Relaxed surfaces of SrPdF6 (R-3)

Miller indices refer to the conventional cell with roughly a = 5.5 Å, c = 15.5 Å. A slab's termination, or an adsorbate's site, needn't be the most stable one. Unless it was free, the lattice is the bulk crystal's, which may come from another functional.

A (11-20) slab (24 F, 4 Pd and 4 Sr atoms), relaxed in r2SCAN+rVV10 with the first 14 atoms held:
32
Lattice="5.8157 0 0 1.1821 7.7054 0 0 0 26.2416" pbc="T T F"
F 0.931 5.471 10.866
F 2.294 3.203 11.252
Sr 0 0 11.823
Pd 0.591 3.853 11.823
F 4.703 4.502 12.394
F 6.067 2.235 12.78
F 3.241 6.935 12.891
F 1.44 4.624 13.35
F 3.248 1.618 13.462
F 5.793 7.056 13.848
Pd 2.908 0 14.419
Sr 3.499 3.853 14.419
F 1.205 0.649 14.989
F 3.75 6.087 15.375
F 3.528 6.571 8.112
F 3.25 1.746 8.458
F 5.999 7.212 9.02
Pd 3.067 0.074 9.441
Sr 3.502 4.118 9.412
F 1.315 0.674 9.963
F 5.574 3.195 10.218
F 4.043 6.207 10.522
F 3.83 1.067 10.891
F 5.485 2.786 15.351
F 6.453 5.351 15.72
F 3.741 0.658 16.024
F 2.184 3.179 16.278
Pd 6.248 3.779 16.801
Sr 1.179 7.44 16.829
F 4.497 4.346 17.222
F 6.065 2.107 17.783
F 1.153 4.987 18.13

A (11-20) slab (36 F, 6 Pd and 6 Sr atoms), relaxed in r2SCAN+rVV10 with the first 20 atoms held:
48
Lattice="5.8157 0 0 1.1821 7.7054 0 0 0 31.4328" pbc="T T F"
F 6.067 2.235 12.78
F 3.241 6.935 12.891
F 1.44 4.624 13.35
F 3.248 1.618 13.462
F 5.793 7.056 13.848
Pd 2.908 0 14.419
Sr 3.499 3.853 14.419
F 1.205 0.649 14.989
F 3.75 6.087 15.375
F 5.557 3.082 15.487
F 3.757 0.771 15.946
F 0.931 5.471 16.057
F 2.294 3.203 16.443
Sr 0 0 17.014
Pd 0.591 3.853 17.014
F 4.703 4.502 17.585
F 6.067 2.235 17.971
F 3.241 6.935 18.082
F 1.44 4.624 18.542
F 3.248 1.618 18.653
F 3.735 6.621 8.399
F 3.213 1.908 8.52
F 6.259 7.565 9.021
Pd 3.311 0.276 9.552
Sr 3.706 4.29 9.709
F 5.881 3.202 10.093
F 1.566 0.685 10.234
F 4.684 6.454 10.714
F 1.425 5.325 10.785
F 4.109 1.427 10.854
F 2.475 3.147 11.455
Sr 6.945 7.625 11.75
Pd 0.739 3.799 11.784
F 4.759 4.412 12.178
F 5.738 7.146 19.255
Pd 2.76 0.053 19.648
Sr 3.551 3.934 19.683
F 1.024 0.706 19.978
F 5.206 2.426 20.578
F 3.256 6.233 20.648
F 5.812 5.104 20.718
F 1.933 3.168 21.199
F 3.433 0.651 21.34
Sr 6.791 7.268 21.724
Pd 6.003 3.576 21.88
F 4.237 3.993 22.411
F 6.101 1.944 22.913
F 0.946 4.937 23.034
